Relaxed surfaces of BiRh2Pd2Mg3 (P4/nmm)

Miller indices refer to the conventional cell with roughly a = 4.4 Å, c = 14.1 Å. A slab's termination, or an adsorbate's site, needn't be the most stable one. Unless it was free, the lattice is the bulk crystal's, which may come from another functional.

A (001) slab (2 Bi, 6 Mg, 4 Pd and 4 Rh atoms), relaxed in RPBE:
16
Lattice="4.2542 0 0 0 4.2542 0 0 0 28.2337" pbc="T T F"
Bi 0 2.127 7.1
Rh 0 0 8.787
Rh 2.127 2.127 8.787
Mg 2.127 0 10.456
Mg 0 2.127 10.561
Pd 0 0 12.336
Pd 2.127 2.127 12.336
Mg 2.127 0 14.11
Mg 0 2.127 14.124
Pd 0 0 15.898
Pd 2.127 2.127 15.898
Mg 2.127 0 17.673
Mg 0 2.127 17.778
Rh 0 0 19.447
Rh 2.127 2.127 19.447
Bi 2.127 0 21.134

A (001) slab with H added as an adsorbate (4 Bi, 1 H, 12 Mg, 8 Pd and 8 Rh atoms), relaxed in RPBE with the first 22 atoms held:
33
Lattice="4.2542 4.2542 0 -4.2542 4.2542 0 0 0 28.2337" pbc="T T F"
Bi 0 2.127 5.85
Bi 0 6.381 5.85
Rh 0 0 7.537
Rh -2.127 2.127 7.537
Rh 2.127 2.127 7.537
Rh 0 4.254 7.537
Mg -2.127 4.254 9.206
Mg 2.127 4.254 9.206
Mg 0 2.127 9.311
Mg 0 6.381 9.311
Pd 0 0 11.086
Pd -2.127 2.127 11.086
Pd 2.127 2.127 11.086
Pd 0 4.254 11.086
Mg 0 2.127 12.874
Mg -2.127 4.254 12.86
Mg 2.127 4.254 12.86
Mg 0 6.381 12.874
Pd 0 0 14.648
Pd -2.127 2.127 14.648
Pd 2.127 2.127 14.648
Pd 0 4.254 14.648
Mg 2.133 4.249 16.442
Mg -2.13 4.257 16.439
Mg -0.008 2.135 16.459
Mg -0.001 6.382 16.558
Rh -2.115 2.129 18.214
Rh -0.002 4.242 18.214
Rh -0.001 0.033 18.262
Rh 2.095 2.128 18.262
H 0.342 1.785 18.492
Bi -2.09 4.218 19.928
Bi 2.099 4.282 19.921

A (001) slab with H added as an adsorbate (4 Bi, 1 H, 12 Mg, 8 Pd and 8 Rh atoms), relaxed in RPBE with the first 22 atoms held:
33
Lattice="4.2542 4.2542 0 -4.2542 4.2542 0 0 0 28.2337" pbc="T T F"
Bi 0 2.127 5.85
Bi 0 6.381 5.85
Rh 0 0 7.537
Rh -2.127 2.127 7.537
Rh 2.127 2.127 7.537
Rh 0 4.254 7.537
Mg -2.127 4.254 9.206
Mg 2.127 4.254 9.206
Mg 0 2.127 9.311
Mg 0 6.381 9.311
Pd 0 0 11.086
Pd -2.127 2.127 11.086
Pd 2.127 2.127 11.086
Pd 0 4.254 11.086
Mg 0 2.127 12.874
Mg -2.127 4.254 12.86
Mg 2.127 4.254 12.86
Mg 0 6.381 12.874
Pd 0 0 14.648
Pd -2.127 2.127 14.648
Pd 2.127 2.127 14.648
Pd 0 4.254 14.648
Mg -0.004 2.127 16.428
Mg 2.129 4.25 16.444
Mg -2.125 4.259 16.444
Mg 0.003 6.381 16.596
Rh 0 0.075 18.246
Rh -2.104 2.127 18.222
Rh 0 4.179 18.246
Rh 2.095 2.127 18.271
H 0.304 2.127 18.482
Bi -2.124 4.224 19.931
Bi 2.13 4.285 19.931

A (001) slab with H added as an adsorbate (4 Bi, 1 H, 12 Mg, 8 Pd and 8 Rh atoms), relaxed in RPBE with the first 22 atoms held:
33
Lattice="4.2542 4.2542 0 -4.2542 4.2542 0 0 0 28.2337" pbc="T T F"
Bi 0 2.127 5.85
Bi 0 6.381 5.85
Rh 0 0 7.537
Rh -2.127 2.127 7.537
Rh 2.127 2.127 7.537
Rh 0 4.254 7.537
Mg -2.127 4.254 9.206
Mg 2.127 4.254 9.206
Mg 0 2.127 9.311
Mg 0 6.381 9.311
Pd 0 0 11.086
Pd -2.127 2.127 11.086
Pd 2.127 2.127 11.086
Pd 0 4.254 11.086
Mg 0 2.127 12.874
Mg -2.127 4.254 12.86
Mg 2.127 4.254 12.86
Mg 0 6.381 12.874
Pd 0 0 14.648
Pd -2.127 2.127 14.648
Pd 2.127 2.127 14.648
Pd 0 4.254 14.648
Mg 0 2.127 16.405
Mg -2.127 4.254 16.447
Mg 2.127 4.254 16.447
Mg 0 6.381 16.627
Rh 0 0.074 18.251
Rh -2.053 2.127 18.251
Rh 2.053 2.127 18.251
Rh 0 4.18 18.251
H 0 2.127 18.468
Bi -2.127 4.254 19.934
Bi 2.127 4.254 19.934
